Relaxed surfaces of RuIrP2 (P21/m)

Miller indices refer to the conventional cell with roughly a = 5.6 Å, b = 3.3 Å, c = 6.1 Å, beta = 90.3°. A slab's termination, or an adsorbate's site, needn't be the most stable one. Unless it was free, the lattice is the bulk crystal's, which may come from another functional.

A (011) slab (6 Ir, 12 P and 6 Ru atoms), relaxed in RPBE:
24
Lattice="5.5023 0 0 0.0506 6.901 0 0 0 22.4901" pbc="T T F"
P 3.821 0.685 7.382
P 4.48 4.15 7.386
Ru 5.515 2.085 8.305
Ir 2.765 5.595 8.332
Ir 2.834 2.705 8.466
Ru 5.45 6.14 8.627
P 1.019 4.096 8.994
P 1.711 0.694 9.085
P 4.515 2.526 10.329
P 3.865 5.987 10.344
Ir 2.624 1.044 11.211
Ru 0.174 4.55 11.159
Ru 5.378 0.556 11.331
Ir 2.929 4.062 11.279
P 1.738 6.02 12.146
P 1.037 2.58 12.161
P 3.841 4.412 13.405
P 4.534 1.01 13.496
Ru 0.154 5.868 13.863
Ir 2.719 2.401 14.024
Ru 0.038 3.021 14.185
Ir 2.839 6.412 14.159
P 1.072 0.956 15.104
P 1.731 4.422 15.108

A (011) slab with H added as an adsorbate (1 H, 6 Ir, 12 P and 6 Ru atoms), relaxed in RPBE with the first 14 atoms held:
25
Lattice="5.5023 0 0 0.0506 6.901 0 0 0 22.4901" pbc="T T F"
P 3.821 0.685 6.132
P 4.48 4.15 6.136
Ru 5.515 2.085 7.055
Ir 2.765 5.595 7.082
Ir 2.834 2.705 7.216
Ru 5.45 6.14 7.377
P 1.019 4.096 7.744
P 1.711 0.694 7.835
P 4.515 2.526 9.079
P 3.865 5.987 9.094
Ru 0.174 4.55 9.909
Ir 2.624 1.044 9.961
Ir 2.929 4.062 10.029
Ru 5.378 0.556 10.081
P 1.034 2.581 10.908
P 1.735 6.016 10.907
P 4.485 0.959 12.228
P 3.842 4.361 12.151
Ru 0.146 5.834 12.615
Ir 2.733 2.371 12.83
Ru 0.049 2.954 12.947
Ir 2.837 6.345 12.947
P 1.055 0.896 13.791
P 1.728 4.373 13.9
H 0.967 0.823 15.214

A (011) slab with H added as an adsorbate (1 H, 6 Ir, 12 P and 6 Ru atoms), relaxed in RPBE with the first 14 atoms held:
25
Lattice="5.5023 0 0 0.0506 6.901 0 0 0 22.4901" pbc="T T F"
P 3.821 0.685 6.132
P 4.48 4.15 6.136
Ru 5.515 2.085 7.055
Ir 2.765 5.595 7.082
Ir 2.834 2.705 7.216
Ru 5.45 6.14 7.377
P 1.019 4.096 7.744
P 1.711 0.694 7.835
P 4.515 2.526 9.079
P 3.865 5.987 9.094
Ru 0.174 4.55 9.909
Ir 2.624 1.044 9.961
Ir 2.929 4.062 10.029
Ru 5.378 0.556 10.081
P 1.018 2.58 10.867
P 1.733 6.018 10.89
P 3.887 4.388 12.141
P 4.609 0.987 12.252
Ru 0.167 5.834 12.622
Ru 0.18 2.991 12.944
Ir 2.852 6.413 12.877
Ir 2.9 2.426 12.95
P 1.07 0.909 13.868
P 1.746 4.504 13.91
H 3.373 2.395 14.46
